Relaxed point defects in Zr3WN6 (Cmc21)

Each is one defect in a periodic cell, named by the atoms that it adds and removes. Nearby atoms may have rearranged, and its site needn't be the most stable one. Unless it was free, the lattice is the bulk crystal's, which may come from another functional.

One interstitial N atom (N49W8Zr24, charge -1), loosely relaxed in r2SCAN:
81
Lattice="-8.5919 0 5.3207 -8.5919 0 -5.3207 0 -10.933 0" pbc="T T T"
Zr -8.559 -9.912 -5.272
W -8.62 -3.295 -4.861
N -8.597 -7.803 -4.089
N -8.605 -5.015 -4.112
N -10.013 -2.534 -3.94
N -7.22 -2.544 -3.932
N -9.986 -10.72 -3.82
N -7.205 -10.736 -3.813
Zr -4.301 -6.543 -2.635
Zr -8.606 -1.043 -2.634
Zr -11.228 -9.905 -2.388
Zr -10.266 -4.433 -2.353
Zr -6.904 -4.391 -2.387
Zr -6.009 -9.955 -2.257
W -4.305 -2.038 -2.286
W -8.605 -7.672 -2.196
W -12.899 -2.257 -2.246
N -12.905 -0.498 -1.699
N -12.902 -8.527 -1.47
N -4.309 -8.55 -1.418
N -8.612 -5.948 -1.449
N -8.586 -3.157 -1.431
N -5.684 -2.881 -1.394
N -2.925 -2.881 -1.393
N -10.013 -8.436 -1.288
N -7.206 -8.405 -1.263
N -14.318 -2.97 -1.293
N -11.473 -2.958 -1.298
N -14.303 -5.689 -1.185
N -11.503 -5.681 -1.185
N -5.702 -5.636 -1.178
N -2.919 -5.638 -1.179
N -10.009 -0.224 -1.175
N -4.302 -0.471 -1.064
N -7.253 -0.236 -1.129
Zr -12.903 -4.467 0.033
Zr -4.31 -4.384 -0.031
Zr -8.65 -9.91 0.051
Zr -15.515 -6.571 0.295
Zr -10.286 -6.562 0.295
Zr -6.929 -6.5 0.29
Zr -1.688 -6.501 0.291
Zr -11.21 -1.152 0.253
Zr -14.581 -1.147 0.255
Zr -2.664 -1.053 0.323
Zr -5.947 -1.047 0.321
W -12.9 -8.757 0.362
W -4.309 -8.707 0.463
W -8.577 -3.294 0.46
N -12.893 -10.681 0.626
N -12.898 -2.453 1.139
N -8.619 -7.804 1.231
N -8.588 -5.016 1.206
N -4.305 -2.386 1.192
N -4.309 -10.408 1.28
N -14.299 -8.062 1.321
N -11.513 -8.039 1.324
N -5.717 -7.947 1.368
N -2.902 -7.945 1.371
N -9.98 -2.545 1.388
N -7.186 -2.53 1.379
N -10.004 -10.735 1.51
N -7.222 -10.719 1.5
N -14.288 -5.329 1.484
N -11.502 -5.316 1.484
N -5.693 -5.227 1.473
N -2.913 -5.227 1.472
N -12.902 -0.026 2.049
Zr -4.306 -6.465 2.651
Zr -8.597 -1.045 2.685
Zr -5.981 -9.902 2.933
Zr -10.3 -4.39 2.937
Zr -6.939 -4.439 2.969
Zr -11.202 -9.967 3.071
W -8.611 -7.673 3.124
N -8.608 -5.949 3.872
N -8.612 -3.158 3.889
N -7.202 -8.436 4.033
N -10.008 -8.41 4.056
N -7.196 -0.225 4.146
N -9.949 -0.242 4.193

N in place of one W atom (N49W7Zr24, charge +1), loosely relaxed in r2SCAN:
80
Lattice="-8.5919 0 5.3207 -8.5919 0 -5.3207 0 -10.933 0" pbc="T T T"
W -8.591 -3.225 -4.868
N -8.592 -4.925 -4.114
N -9.996 -2.501 -3.927
N -7.186 -2.502 -3.928
N -9.968 -10.757 -3.849
N -7.214 -10.758 -3.849
N -8.59 -7.488 -3.771
Zr -12.888 -6.505 -2.634
Zr -4.294 -6.505 -2.633
Zr -8.591 -0.995 -2.618
Zr -11.093 -9.786 -2.443
Zr -6.085 -9.789 -2.444
N -8.589 -7.365 -2.394
Zr -10.24 -4.445 -2.39
Zr -6.942 -4.445 -2.391
W -12.885 -2.204 -2.212
W -4.297 -2.203 -2.212
N -9.379 -8.382 -1.662
N -7.802 -8.381 -1.663
N -8.59 -6.069 -1.631
N -4.275 -0.492 -1.452
N -12.799 -8.608 -1.447
N -4.383 -8.607 -1.446
N -8.591 -3.174 -1.433
N -12.91 -0.494 -1.45
N -14.28 -2.973 -1.283
N -11.47 -2.953 -1.296
N -5.712 -2.953 -1.297
N -2.901 -2.972 -1.283
N -14.264 -5.686 -1.164
N -11.47 -5.712 -1.183
N -5.711 -5.711 -1.183
N -2.917 -5.685 -1.163
N -9.984 -0.071 -1.147
N -7.198 -0.071 -1.146
Zr -12.861 -4.443 0.009
Zr -4.321 -4.442 0.009
Zr -8.592 -9.886 0.171
Zr -10.237 -6.502 0.29
Zr -6.945 -6.502 0.289
Zr -14.541 -1.089 0.302
Zr -11.211 -1.061 0.264
Zr -5.971 -1.06 0.265
Zr -2.641 -1.088 0.303
W -12.875 -8.746 0.446
W -4.306 -8.745 0.446
Zr -15.505 -6.504 0.362
Zr -1.676 -6.502 0.363
W -8.59 -3.306 0.446
N -8.59 -5.062 1.138
N -12.912 -10.457 1.205
N -4.27 -10.457 1.204
N -8.591 -7.852 1.241
N -12.872 -2.331 1.214
N -4.31 -2.33 1.213
N -11.445 -8.019 1.332
N -5.736 -8.018 1.332
N -9.994 -2.533 1.345
N -7.188 -2.532 1.346
N -14.289 -7.98 1.382
N -2.891 -7.979 1.382
N -9.989 -10.761 1.52
N -7.194 -10.76 1.52
N -14.253 -5.256 1.487
N -11.469 -5.284 1.484
N -5.712 -5.283 1.483
N -2.929 -5.254 1.488
Zr -8.591 -1.098 2.69
Zr -11.237 -9.92 2.977
Zr -5.945 -9.92 2.978
Zr -10.278 -4.435 2.989
Zr -6.904 -4.436 2.988
W -8.59 -7.691 3.151
N -8.591 -5.964 3.888
N -8.591 -3.16 3.859
N -9.986 -8.455 4.085
N -7.195 -8.455 4.086
N -9.985 -0.242 4.149
N -7.197 -0.242 4.149
Zr -8.591 -9.973 5.291
